Relaxed structures from a DFT study of an ordered monolayer of the amine C18H39N (R-NH2 → RNH2*, R = octadecyl) on bare Cu(111)

They can include metastable forms, forms that only their symmetry keeps from distorting, and reference structures, such as a clean host or a free molecule. Many lattices were held, and may come from another functional. Learned potentials proposed many of the starting structures, and made any amorphous part.

A slab (36 C, 28 Cu, 78 H and 2 N atoms), relaxed in rev-vdW-DF2 with the first 14 atoms held:
144
Lattice="-6.2938 6.5407 0 -3.7763 -2.1802 0 0 0 48" pbc="T T F"
Cu -3.776 -0.727 1
Cu -1.259 -0.727 1
Cu -5.035 1.453 1
Cu -2.518 1.453 1
Cu -8.811 3.634 1
Cu -6.294 3.634 1
Cu -3.776 3.634 1
Cu -2.518 -1.453 3.055
Cu -6.294 0.727 3.055
Cu -3.776 0.727 3.055
Cu -1.259 0.727 3.055
Cu -7.553 2.907 3.055
Cu -5.035 2.907 3.055
Cu -6.294 5.087 3.055
Cu -6.28 2.171 5.104
Cu -3.752 2.16 5.137
Cu -5.028 4.372 5.149
Cu -5.038 -0.023 5.158
Cu -2.508 0.008 5.161
Cu -10.039 4.34 5.156
Cu -7.553 4.341 5.161
Cu -3.767 -0.754 7.2
Cu -5.036 1.446 7.171
Cu -6.257 3.593 7.204
Cu -3.76 3.626 7.154
Cu -7.526 5.793 7.189
Cu -2.513 1.41 7.385
Cu -8.78 3.595 7.418
H -6.213 0.659 9.463
N -2.817 1.883 9.524
H -3.835 1.981 9.628
H -8.558 4.857 9.575
N -8.676 3.84 9.666
H -6.714 3.209 10.013
H -5.856 5.852 9.993
H -1.187 0.839 10.29
C -2.204 1.129 10.622
C -7.672 3.253 10.57
H -2.776 0.193 10.755
H -7.968 2.205 10.76
H -5.364 0.682 11.735
H -7.123 5.034 11.665
C -2.116 1.907 11.932
C -7.49 4.012 11.889
H -3.135 2.186 12.267
H -5.563 3.145 12.396
H -8.478 4.15 12.371
H -4.181 -1.365 12.666
C -6.539 3.339 12.886
C -1.39 1.155 13.044
H -6.943 2.347 13.165
H -1.95 0.237 13.307
H -5.851 5.139 13.874
H -4.418 0.756 14.007
C -6.318 4.175 14.152
C -4.954 -0.171 14.291
H -7.303 4.435 14.589
H -5.937 0.159 14.683
H -4.491 3.191 14.786
H -3.204 -1.227 14.994
C -5.466 3.49 15.224
C -4.177 -0.88 15.397
H -5.957 2.549 15.538
H -0.944 0.385 15.706
H -8.482 3.121 16.135
H -3.397 0.925 16.295
C -5.219 4.373 16.451
C -3.931 0.008 16.614
H -6.194 4.697 16.867
H -4.903 0.353 17.019
H -3.436 3.351 17.139
H -2.172 -1.04 17.314
C -4.404 3.695 17.556
C -3.138 -0.679 17.723
H -4.928 2.78 17.893
H -3.679 -1.585 18.059
H -7.384 3.334 18.421
H -2.333 1.137 18.581
C -7.917 2.424 18.76
C -2.871 0.23 18.921
H -5.108 4.958 19.168
H -3.837 0.591 19.328
H -6.148 1.397 19.474
H -7.403 5.734 19.632
C -7.116 1.755 19.88
C -2.074 -0.443 20.037
H -3.873 3.029 20.225
H -2.613 -1.346 20.384
H -6.314 3.58 20.728
H -5.046 -0.797 20.878
C -6.853 2.677 21.073
C -1.81 0.48 21.226
H -7.821 3.041 21.471
H -2.777 0.845 21.627
H -5.093 1.65 21.809
H -6.343 5.99 21.953
C -6.062 2.015 22.204
C -1.017 -0.184 22.351
H -6.602 1.113 22.554
H -7.851 5.457 22.702
H -5.265 3.846 23.044
H -3.991 -0.534 23.186
C -5.806 2.944 23.393
C -0.757 0.746 23.536
H -6.776 3.311 23.785
H -1.726 1.115 23.93
H -4.044 1.926 24.141
H -9.069 4.083 24.278
C -5.018 2.287 24.529
C -3.747 -2.092 24.669
H -5.557 1.383 24.873
H -6.806 5.727 25.017
H -4.232 4.119 25.38
H -2.958 -0.258 25.508
C -4.773 3.215 25.722
C -3.498 -1.161 25.856
H -5.747 3.576 26.11
H -4.471 -0.797 26.243
H -3.015 2.197 26.474
H -8.032 4.368 26.608
C -3.992 2.553 26.859
C -9.009 4.725 26.994
H -4.531 1.645 27.193
H -9.545 3.818 27.335
H -7.003 2.206 27.727
H -1.954 0.026 27.842
C -3.757 3.472 28.06
C -2.482 -0.885 28.185
H -4.734 3.819 28.451
H -3.46 -0.536 28.572
H -5.764 0.295 28.795
H -7.003 4.677 28.938
C -2.967 2.809 29.189
C -7.986 5.009 29.323
H -3.492 1.889 29.507
H -8.506 4.09 29.652
H -5.993 2.46 30.11
H -0.96 0.319 30.221
C -6.527 1.539 30.396
C -1.489 -0.601 30.519
H -7.489 1.84 30.844
H -2.457 -0.299 30.952
H -5.936 1.039 31.179
H -7.197 5.457 31.316

A slab (36 C, 28 Cu, 78 H and 2 N atoms), relaxed in rev-vdW-DF2 with the first 14 atoms held:
144
Lattice="-6.2938 6.5407 0 -3.7763 -2.1802 0 0 0 48" pbc="T T F"
Cu -3.776 -0.727 1
Cu -1.259 -0.727 1
Cu -5.035 1.453 1
Cu -2.518 1.453 1
Cu -8.811 3.634 1
Cu -6.294 3.634 1
Cu -3.776 3.634 1
Cu -2.518 -1.453 3.055
Cu -6.294 0.727 3.055
Cu -3.776 0.727 3.055
Cu -1.259 0.727 3.055
Cu -7.553 2.907 3.055
Cu -5.035 2.907 3.055
Cu -6.294 5.087 3.055
Cu -5.014 -0.015 5.143
Cu -6.287 2.193 5.144
Cu -3.769 2.174 5.106
Cu -3.766 -2.168 5.153
Cu -2.52 -0.013 5.154
Cu -7.529 4.338 5.155
Cu -5.045 4.345 5.155
Cu -5.025 1.454 7.178
Cu -2.525 1.464 7.184
Cu -8.797 3.612 7.194
Cu -3.746 3.608 7.173
Cu -7.541 5.785 7.178
Cu -3.794 -0.749 7.349
Cu -6.297 3.616 7.444
H -4.694 3.474 9.405
H -2.613 -0.557 9.523
N -3.638 -0.499 9.508
H -3.891 0.481 9.678
N -5.676 3.586 9.701
H -0.579 -0.22 9.995
H -5.767 4.546 10.053
H -6.106 1.61 10.21
C -4.226 -1.417 10.494
H -1.463 1.127 10.743
C -6.022 2.589 10.725
H -7.032 2.826 11.108
H -8.646 4.646 11.409
H -4.027 2.219 11.461
C -3.36 -1.571 11.74
C -5.017 2.497 11.878
H -3.221 -0.579 12.211
H -4.883 3.501 12.325
H -6.579 5.176 12.301
H -5.553 0.499 12.533
C -6.395 6.158 12.779
C -5.406 1.504 12.975
H -1.082 -0.047 13.167
H -6.388 1.791 13.399
H -8.214 3.468 13.527
H -3.392 1.131 13.681
C -9.188 3.805 13.935
C -4.376 1.417 14.104
H -8.991 4.792 14.395
H -4.228 2.424 14.541
H -6.067 4.018 14.563
H -4.919 -0.567 14.776
C -5.864 5.008 15.017
C -4.753 0.436 15.214
H -6.828 5.347 15.444
H -5.726 0.735 15.652
H -7.649 2.339 15.7
H -2.736 0.031 15.887
C -4.835 4.856 16.135
C -3.708 0.335 16.325
H -8.405 3.669 16.579
H -3.536 1.338 16.761
H -5.455 2.891 16.8
H -4.269 -1.644 17
C -5.252 3.887 17.239
C -4.087 -0.644 17.437
H -6.212 4.221 17.679
H -5.053 -0.333 17.883
H -7.021 1.246 17.902
H -2.071 -1.073 18.096
C -4.206 3.754 18.345
C -3.035 -0.758 18.541
H -7.784 2.571 18.783
H -2.85 0.242 18.977
H -4.802 1.786 19.022
H -6.127 5.989 19.217
C -4.605 2.785 19.457
C -3.42 -1.733 19.654
H -5.566 3.111 19.902
H -4.383 -1.416 20.1
H -2.592 2.338 20.111
H -7.699 4.368 20.311
C -3.553 2.661 20.558
C -8.662 4.689 20.757
H -7.134 1.48 20.992
H -2.177 -0.852 21.192
H -4.137 0.692 21.238
H -5.467 4.897 21.435
C -3.943 1.692 21.672
C -9.051 3.717 21.871
H -4.904 2.015 22.118
H -1.928 1.25 22.326
H -6.237 6.218 22.316
H -7.037 3.272 22.531
C -2.889 1.573 22.772
C -8 3.596 22.974
H -2.696 2.574 23.204
H -7.807 4.596 23.409
H -3.472 -0.395 23.457
H -4.81 3.807 23.656
C -3.279 0.606 23.888
C -8.394 2.627 24.089
H -4.242 0.93 24.332
H -5.581 5.132 24.531
H -1.267 0.162 24.55
H -6.384 2.179 24.758
C -2.229 0.491 24.992
C -7.347 2.507 25.197
H -2.034 1.493 25.419
H -7.154 3.508 25.629
H -2.822 -1.472 25.685
H -4.164 2.721 25.881
C -2.628 -0.469 26.112
C -3.973 3.723 26.312
H -3.592 -0.139 26.546
H -4.939 4.05 26.744
H -6.919 5.613 26.796
H -5.748 1.09 27.003
C -1.587 -0.583 27.225
C -6.713 1.426 27.43
H -1.385 0.422 27.643
H -6.519 2.429 27.856
H -8.505 4.014 27.927
H -3.548 1.653 28.118
C -8.302 5.015 28.351
C -3.357 2.653 28.549
H -2.97 -1.178 28.772
H -4.323 2.99 28.966
H -6.298 4.546 29.087
H -5.132 0.01 29.295
C -7.271 4.897 29.473
C -6.107 0.358 29.676
H -7.099 5.87 29.961
H -5.94 1.333 30.163
H -7.599 4.187 30.249
H -2.661 1.829 30.451

A slab (36 C, 28 Cu, 78 H and 2 N atoms), relaxed in rev-vdW-DF2 with the first 14 atoms held:
144
Lattice="-6.2938 6.5407 0 -3.7763 -2.1802 0 0 0 48" pbc="T T F"
Cu -3.776 -0.727 1
Cu -1.259 -0.727 1
Cu -5.035 1.453 1
Cu -2.518 1.453 1
Cu -8.811 3.634 1
Cu -6.294 3.634 1
Cu -3.776 3.634 1
Cu -2.518 -1.453 3.055
Cu -6.294 0.727 3.055
Cu -3.776 0.727 3.055
Cu -1.259 0.727 3.055
Cu -7.553 2.907 3.055
Cu -5.035 2.907 3.055
Cu -6.294 5.087 3.055
Cu -3.768 -2.169 5.146
Cu -5.019 -0.022 5.145
Cu -6.288 2.19 5.145
Cu -3.768 2.173 5.108
Cu -7.527 4.34 5.147
Cu -2.527 -0.014 5.159
Cu -5.043 4.341 5.153
Cu -5.018 1.441 7.166
Cu -2.526 1.462 7.203
Cu -8.791 3.608 7.173
Cu -3.75 3.606 7.182
Cu -7.546 5.789 7.167
Cu -3.781 -0.726 7.36
Cu -6.291 3.633 7.422
H -5.035 2.692 9.409
H -2.912 -1.597 9.531
N -3.785 -1.05 9.509
H -0.776 0.46 9.646
N -5.893 3.214 9.647
H -6.587 2.52 9.945
H -3.141 0.825 10.186
H -5.015 5.015 10.208
C -3.774 -0.009 10.549
H -4.799 0.398 10.633
C -5.623 4.219 10.682
H -6.582 4.693 10.962
H -3.94 3.232 11.598
H -2.267 -0.996 11.709
C -3.262 -0.538 11.886
C -4.907 3.67 11.918
H -3.914 -1.366 12.227
H -5.495 2.827 12.333
H -2.535 1.36 12.639
H -7.867 3.381 12.603
C -3.125 0.496 13.002
C -4.657 4.705 13.018
H -4.121 0.897 13.275
H -5.625 5.123 13.36
H -1.464 -0.521 13.926
H -6.71 1.528 13.86
C -2.448 -0.109 14.23
C -7.677 1.942 14.212
H -3.037 -0.979 14.581
H -4.464 3.258 14.614
H -6.856 3.81 14.946
H -5.45 -0.435 15.039
C -7.411 2.938 15.342
C -2.237 0.858 15.392
H -3.216 1.241 15.743
H -8.375 3.339 15.715
H -5.668 1.924 16.125
H -0.519 -0.18 16.19
C -6.632 2.32 16.504
C -1.49 0.21 16.556
H -2.054 -0.677 16.906
H -7.184 1.44 16.887
H -5.809 4.169 17.28
H -4.464 -0.137 17.382
C -1.239 1.149 17.734
C -6.357 3.284 17.658
H -2.208 1.526 18.119
H -7.318 3.671 18.051
H -4.604 2.253 18.399
H -9.568 4.465 18.477
C -5.564 2.641 18.796
C -4.239 -1.694 18.869
H -1.015 -0.407 19.222
H -6.111 1.753 19.168
H -4.733 4.474 19.599
H -3.422 0.132 19.697
C -5.278 3.583 19.966
C -3.969 -0.765 20.051
H -6.236 3.965 20.372
H -4.932 -0.39 20.451
H -3.521 2.54 20.681
H -8.512 4.728 20.769
C -4.478 2.923 21.089
C -3.178 -1.432 21.174
H -5.024 2.031 21.453
H -6.244 6.395 21.531
H -7.417 2.566 21.904
H -2.35 0.391 21.996
C -4.187 3.854 22.266
C -2.895 -0.504 22.354
H -5.143 4.234 22.677
H -3.855 -0.126 22.76
H -6.204 0.627 22.975
H -7.434 4.989 23.067
C -3.386 3.187 23.384
C -2.099 -1.171 23.474
H -3.931 2.292 23.744
H -8.94 4.476 23.832
H -6.328 2.828 24.208
H -1.27 0.652 24.295
C -6.876 1.934 24.565
C -1.817 -0.242 24.653
H -7.835 2.314 24.971
H -2.777 0.137 25.057
H -5.118 0.895 25.29
H -6.356 5.257 25.377
C -6.083 1.268 25.689
C -7.319 5.633 25.777
H -2.851 2.552 26.043
H -7.865 4.738 26.132
H -5.268 3.095 26.52
H -3.983 -1.262 26.606
C -5.816 2.199 26.872
C -0.755 0.023 26.959
H -6.782 2.574 27.263
H -1.721 0.4 27.351
H -4.061 1.177 27.628
H -9.071 3.358 27.708
C -5.036 1.542 28.011
C -6.268 5.902 28.094
H -5.578 0.641 28.356
H -6.81 5 28.436
H -4.254 3.375 28.845
H -2.967 -0.99 28.936
C -4.797 2.478 29.196
C -3.509 -1.889 29.283
H -5.773 2.844 29.567
H -0.706 0.654 29.662
H -3.044 1.459 30.006
H -8.047 3.623 30.075
C -4.029 1.825 30.344
C -9.028 3.99 30.422
H -4.58 0.961 30.75
H -5.802 5.305 30.827
H -3.857 2.533 31.17
H -8.848 4.692 31.252

A slab (18 C, 16 Cu, 39 H and 1 N atoms), relaxed in rev-vdW-DF2 with the first 8 atoms held:
74
Lattice="5.035 0 0 2.5175 4.3604 0 0 0 48" pbc="T T F"
Cu 2.518 1.453 1
Cu 5.035 1.453 1
Cu 3.776 3.634 1
Cu 6.294 3.634 1
Cu 1.259 0.727 3.055
Cu 3.776 0.727 3.055
Cu 2.518 2.907 3.055
Cu 5.035 2.907 3.055
Cu 1.263 2.172 5.1
Cu 3.781 2.189 5.131
Cu 2.536 4.343 5.13
Cu 5.028 4.346 5.132
Cu 5.038 1.437 7.15
Cu 2.519 1.445 7.158
Cu 6.303 3.618 7.158
Cu 3.774 3.621 7.369
N 4.026 3.56 9.543
H 5.046 3.43 9.562
H 1.428 1.266 9.741
H 3.593 2.695 9.884
C 1.11 0.379 10.326
H 5.038 0.411 10.34
H 2.787 0.38 11.683
C 1.683 0.459 11.739
H 1.603 2.617 11.776
H 3.861 3.957 12.346
C 1.306 1.771 12.428
H 5.238 1.836 12.516
H 3.044 1.894 13.709
C 1.942 1.956 13.805
H 6.872 4.116 13.788
H 1.65 1.116 14.466
C 6.604 3.281 14.466
H 5.503 3.335 14.585
H 3.338 3.442 15.702
H 4.643 1.299 15.781
C 2.238 3.5 15.823
C 4.388 0.472 16.472
H 1.969 2.67 16.505
H 3.289 0.524 16.606
H 1.137 0.655 17.682
C 5.074 0.707 17.817
H 4.96 2.867 17.768
C 4.707 2.042 18.462
H 7.337 4.242 18.51
H 3.608 2.093 18.598
H 1.46 2.224 19.667
H 2.762 0.078 19.758
C 5.396 2.277 19.805
H 5.143 1.451 20.497
C 5.032 3.612 20.453
H 3.933 3.662 20.596
H 6.826 3.797 21.65
H 3.099 1.648 21.76
C 5.728 3.846 21.793
C 2.844 0.817 22.446
H 5.48 3.017 22.484
H 1.745 0.868 22.58
H 4.627 0.994 23.662
C 3.528 1.041 23.795
H 3.415 3.203 23.773
H 3.273 0.207 24.477
C 3.153 2.368 24.453
H 2.053 2.416 24.573
H 4.918 2.54 25.7
H 1.204 0.39 25.781
C 3.817 2.592 25.812
H 3.544 1.764 26.495
C 3.435 3.923 26.458
H 2.334 3.976 26.549
C 4.073 4.132 27.831
H 5.174 4.097 27.768
H 1.275 0.744 28.266
H 3.758 3.345 28.537

A slab (18 C, 16 Cu, 39 H and 1 N atoms), relaxed in rev-vdW-DF2 with the first 8 atoms held:
74
Lattice="-2.5175 4.3604 0 -3.7763 -2.1802 0 0 0 48" pbc="T T F"
Cu -3.776 -0.727 1
Cu -1.259 -0.727 1
Cu -5.035 1.453 1
Cu -2.518 1.453 1
Cu -2.517 -1.454 3.055
Cu -3.776 0.727 3.055
Cu -1.259 0.727 3.055
Cu -2.517 2.907 3.055
Cu -5.01 0.031 5.136
Cu -2.487 0.016 5.098
Cu -6.252 2.183 5.141
Cu -3.764 2.185 5.155
Cu -3.725 -0.696 7.152
Cu -1.227 -0.689 7.172
Cu -2.466 1.462 7.169
Cu -4.99 1.484 7.364
N -5.027 1.312 9.554
H -1.519 2.503 9.632
H -0.597 0.046 9.701
H -4.058 1.395 9.883
H -3.015 -1.147 10.247
C -5.951 2.19 10.29
H -1.874 0.622 11.704
H -2.89 2.93 11.734
C -2.488 3.963 11.728
H -5.336 1.756 12.333
H -4.335 -0.611 12.415
C -0.987 0.548 12.368
H -1.894 -0.89 13.703
H -3.307 1.216 13.701
C -1.444 0.12 13.761
H -0.563 0.019 14.426
C -2.447 1.085 14.389
H -1.983 2.087 14.484
H -3.446 -0.36 15.65
H -4.797 1.78 15.682
C -2.965 0.632 15.753
H -2.11 0.48 16.441
C -3.954 1.611 16.383
H -3.466 2.597 16.508
H -5.003 0.159 17.596
H -3.806 -2.049 17.657
C -4.506 1.14 17.727
H -3.666 0.958 18.426
C -5.488 2.123 18.36
H -2.472 -1.259 18.501
H -1.58 0.626 19.631
H -2.771 2.845 19.555
C -2.275 3.824 19.696
C -0.741 0.443 20.331
H -5.216 1.456 20.4
H -4.023 -0.756 20.468
H -1.787 -1.018 21.537
H -3.122 1.12 21.615
C -1.295 -0.036 21.672
C -2.278 0.942 22.31
H -0.454 -0.217 22.37
H -1.785 1.924 22.44
H -3.313 -0.516 23.53
H -4.655 1.612 23.605
C -2.822 0.468 23.657
H -1.976 0.293 24.35
C -3.802 1.449 24.294
H -3.312 2.436 24.4
H -4.82 0.012 25.557
H -6.167 2.134 25.581
C -4.331 1.001 25.656
H -3.48 0.848 26.348
C -5.315 1.993 26.274
H -4.83 2.983 26.357
C -5.831 1.559 27.644
H -2.547 2.754 27.589
H -0.268 0.097 28.05
H -5.005 1.476 28.37

A slab (18 C, 16 Cu, 39 H and 1 N atoms), relaxed in rev-vdW-DF2 with the first 8 atoms held:
74
Lattice="5.035 0 0 2.5175 4.3604 0 0 0 48" pbc="T T F"
Cu 2.518 1.453 1
Cu 5.035 1.453 1
Cu 3.776 3.634 1
Cu 6.294 3.634 1
Cu 1.259 0.727 3.055
Cu 3.776 0.727 3.055
Cu 2.518 2.907 3.055
Cu 5.035 2.907 3.055
Cu 1.268 2.19 5.127
Cu 3.784 2.175 5.099
Cu 2.512 4.346 5.129
Cu 5.057 4.347 5.135
Cu 5.041 1.455 7.144
Cu 2.526 1.458 7.157
Cu 3.777 3.633 7.16
Cu 6.309 3.635 7.365
N 6.077 3.568 9.534
H 5.058 3.428 9.57
H 3.662 1.275 9.717
H 6.522 2.705 9.868
C 3.963 0.388 10.312
H 5.069 0.408 10.336
H 2.271 0.415 11.649
C 3.375 0.487 11.717
H 3.472 2.645 11.733
H 6.218 3.989 12.337
C 3.753 1.802 12.398
H 4.854 1.861 12.504
H 1.995 1.949 13.649
H 3.215 4.164 13.735
C 3.096 2.004 13.763
H 3.369 1.168 14.435
C 3.468 3.332 14.421
H 4.567 3.379 14.555
H 6.718 3.517 15.63
H 5.436 1.361 15.724
C 2.782 3.562 15.767
C 0.638 0.532 16.419
H 3.03 2.731 16.456
H 1.736 0.571 16.568
H 3.875 0.735 17.607
H 5.114 2.934 17.706
C 4.972 0.775 17.756
C 5.346 2.106 18.405
H 2.691 4.307 18.452
H 1.408 2.144 18.558
H 3.543 2.314 19.584
H 2.264 0.152 19.687
C 4.64 2.353 19.737
H 4.872 1.526 20.436
C 5.012 3.685 20.386
H 6.108 3.723 20.542
H 3.207 3.892 21.563
H 1.922 1.731 21.672
C 4.304 3.931 21.718
C 2.157 0.902 22.368
H 4.536 3.104 22.416
H 3.255 0.941 22.518
H 5.394 1.107 23.556
C 1.457 1.143 23.704
H 6.63 3.303 23.666
H 1.692 0.313 24.396
C 1.838 2.471 24.356
H 2.937 2.506 24.491
H 5.094 2.694 25.574
H 3.841 0.51 25.671
C 6.194 2.715 25.704
H 1.397 1.881 26.392
C 6.604 4.035 26.354
H 2.669 4.052 26.466
H 4.848 4.281 27.628
C 5.948 4.268 27.713
H 3.743 0.866 28.157
H 6.213 3.467 28.423

A slab (18 C, 20 Cu, 39 H and 1 N atoms), relaxed in rev-vdW-DF2 with the first 10 atoms held:
78
Lattice="-5.035 4.3604 0 -3.7763 -2.1802 0 0 0 48" pbc="T T F"
Cu -3.776 -0.727 1
Cu -1.259 -0.727 1
Cu -7.552 1.453 1
Cu -5.035 1.453 1
Cu -2.518 1.453 1
Cu -2.518 -1.453 3.055
Cu -6.294 0.727 3.055
Cu -3.776 0.727 3.055
Cu -1.259 0.727 3.055
Cu -5.035 2.907 3.055
Cu -5.035 -0.023 5.117
Cu -3.774 2.153 5.119
Cu -2.5 -0.032 5.158
Cu -6.29 2.175 5.173
Cu -5.048 4.325 5.167
Cu -3.78 -0.75 7.181
Cu -7.541 1.399 7.192
Cu -5.015 1.394 7.222
Cu -2.521 1.436 7.201
Cu -6.294 3.576 7.405
H -1.339 0.567 9.52
N -1.261 -0.458 9.56
H -4.239 3.518 9.696
H -2.137 -0.805 9.97
H -5.486 1.378 10.064
C -5.126 3.48 10.36
C -5.291 2.072 10.907
H -3.209 1.514 10.982
H -4.948 4.179 11.203
H -6.181 2.039 11.567
H -4.598 -0.478 11.738
C -4.058 1.617 11.686
C -4.27 0.308 12.446
H -3.762 2.403 12.408
H -2.202 -0.334 12.49
C -3.03 -0.163 13.207
H -5.109 0.433 13.157
H -8.659 2.121 13.377
H -2.681 0.65 13.873
C -3.256 -1.428 14.034
H -6.218 2.308 14.047
H -4.069 -1.248 14.764
C -7.042 2.454 14.774
H -3.805 2.54 14.86
H -6.695 3.248 15.463
H -5.175 0.581 15.626
C -7.26 1.159 15.557
C -6.024 0.695 16.328
H -4.325 3.474 16.264
H -2.759 0.772 16.372
H -5.717 1.485 17.04
C -2.46 1.565 17.086
H -4.151 -1.189 17.177
H -3.316 1.678 17.78
C -5.008 -1.074 17.87
H -1.756 -0.994 17.923
H -4.71 -0.281 18.583
C -1.447 -0.202 18.632
H -4.405 3.554 18.702
H -2.296 -0.081 19.332
C -5.248 3.694 19.407
H -5.813 1.606 19.508
H -3.668 -2.044 20.099
H -3.403 1.768 20.224
C -5.47 2.404 20.196
C -4.227 1.927 20.946
H -6.298 2.552 20.916
H -4.806 -0.155 21.078
H -3.878 2.729 21.624
H -2.377 0.04 21.753
C -4.448 0.647 21.753
C -3.194 0.172 22.487
H -5.263 0.811 22.484
H -3.726 -1.943 22.607
H -2.853 0.969 23.173
C -3.392 -1.126 23.269
H -7.493 2.912 23.757
H -4.157 -1.006 24.054

A slab (18 C, 20 Cu, 39 H and 1 N atoms), relaxed in rev-vdW-DF2 with the first 10 atoms held:
78
Lattice="-5.035 4.3604 0 -3.7763 -2.1802 0 0 0 48" pbc="T T F"
Cu -3.776 -0.727 1
Cu -1.259 -0.727 1
Cu -7.552 1.453 1
Cu -5.035 1.453 1
Cu -2.518 1.453 1
Cu -2.518 -1.453 3.055
Cu -6.294 0.727 3.055
Cu -3.776 0.727 3.055
Cu -1.259 0.727 3.055
Cu -5.035 2.907 3.055
Cu -2.52 -0.026 5.113
Cu -5.042 4.334 5.118
Cu -5.037 -0.003 5.154
Cu -6.283 2.148 5.176
Cu -3.798 2.151 5.162
Cu -3.764 -0.781 7.185
Cu -7.57 1.428 7.203
Cu -2.512 1.409 7.165
Cu -6.309 3.621 7.227
Cu -5.062 1.428 7.411
H -4.433 0.185 9.546
N -4.657 1.19 9.55
H -3.757 1.681 9.619
H -6.474 3.31 9.911
H -6.466 0.953 10.572
C -5.529 1.527 10.69
H -4.929 3.607 10.711
C -5.859 3.01 10.783
H -2.601 0.735 11.461
H -5.073 1.193 11.643
C -6.577 3.318 12.097
H -4.793 -1.126 12.178
H -7.489 2.696 12.174
C -1.922 0.425 12.28
H -5.937 3.006 12.946
H -3.65 2.488 13.072
C -2.582 0.689 13.636
H -3.483 0.053 13.734
H -5.837 0.603 13.781
C -2.963 2.148 13.873
H -1.899 0.357 14.442
H -8.462 2.005 14.675
C -3.609 2.394 15.236
H -4.511 1.759 15.34
H -6.862 2.309 15.353
C -7.763 1.675 15.469
H -2.919 2.061 16.036
H -4.445 -0.646 16.276
C -8.39 1.932 16.839
H -2.838 -0.33 16.932
H -5.511 3.475 16.961
C -3.735 -0.966 17.064
H -7.686 1.61 17.632
H -5.447 1.075 17.882
C -4.346 -0.703 18.439
H -3.835 1.398 18.523
H -1.464 0.838 18.575
C -4.728 0.759 18.663
H -3.633 -1.019 19.225
H -6.443 2.796 19.509
C -5.327 1.021 20.045
H -4.822 3.123 20.126
H -6.218 0.378 20.188
C -5.711 2.48 20.279
H -4.606 0.704 20.822
H -2.398 0.145 21.164
H -0.764 0.484 21.74
C -6.289 2.738 21.67
H -7.175 2.091 21.827
C -1.643 -0.166 21.914
H -5.553 2.426 22.436
H -3.336 1.871 22.818
C -2.19 0.085 23.32
H -3.062 -0.573 23.491
H -5.49 0.031 23.45
C -2.584 1.542 23.554
H -1.431 -0.222 24.063
H -3.007 1.696 24.559

A slab (18 C, 20 Cu, 39 H and 1 N atoms), relaxed in rev-vdW-DF2 with the first 10 atoms held:
78
Lattice="-5.035 4.3604 0 -3.7763 -2.1802 0 0 0 48" pbc="T T F"
Cu -3.776 -0.727 1
Cu -1.259 -0.727 1
Cu -7.552 1.453 1
Cu -5.035 1.453 1
Cu -2.518 1.453 1
Cu -2.518 -1.453 3.055
Cu -6.294 0.727 3.055
Cu -3.776 0.727 3.055
Cu -1.259 0.727 3.055
Cu -5.035 2.907 3.055
Cu -6.299 2.164 5.113
Cu -3.776 2.169 5.111
Cu -5.018 -0.027 5.151
Cu -2.535 -0.031 5.164
Cu -0.005 -0.001 5.169
Cu -7.535 1.409 7.214
Cu -5.042 1.446 7.168
Cu -2.519 1.432 7.166
Cu -6.288 3.588 7.204
Cu -3.769 -0.763 7.405
H -5.005 0.989 9.544
N -3.866 -0.749 9.607
H -4.608 -1.429 9.808
H -3.313 1.239 9.934
H -2.987 -1.138 9.967
C -4.175 0.581 10.156
H -5.749 2.437 11.212
C -4.564 0.684 11.628
H -4.106 2.797 11.743
H -5.413 0.003 11.837
C -4.969 2.128 11.938
H -3.736 0.361 12.288
H -1.595 -0.243 12.814
H -3.747 -2.063 13.407
C -5.486 2.368 13.353
H -6.357 1.712 13.545
C -5.885 3.824 13.581
H -4.717 2.073 14.094
H -2.533 1.505 14.402
H -4.695 -0.338 15.034
C -1.423 -0.262 14.969
H -2.309 -0.905 15.133
C -1.809 1.199 15.184
H -5.722 3.794 15.739
H -7.285 1.065 15.997
H -5.675 1.393 16.641
C -2.408 1.471 16.562
H -3.3 0.83 16.707
C -6.568 0.752 16.782
H -1.688 1.16 17.345
H -3.236 -1.561 17.603
C -7.174 1.018 18.159
H -6.661 3.119 18.249
H -4.291 2.558 18.297
C -7.555 2.48 18.386
H -6.458 0.7 18.942
H -4.222 0.162 19.221
C -3.124 -1.62 19.765
H -2.604 0.478 19.849
H -0.244 -0.077 19.9
C -3.499 -0.158 19.998
H -7.443 2.415 20.544
H -5.21 1.868 20.804
C -4.088 0.115 21.382
H -3.591 2.219 21.411
H -4.975 -0.529 21.539
C -4.477 1.577 21.583
H -3.359 -0.182 22.161
H -6.192 3.593 22.294
H -8.377 1.811 22.934
C -5.062 1.883 22.962
H -5.934 1.226 23.148
C -5.482 3.346 23.105
H -4.319 1.63 23.744
H -1.369 0.381 24.512
C -6.111 3.68 24.456
H -7.014 3.074 24.637
H -5.409 3.483 25.283
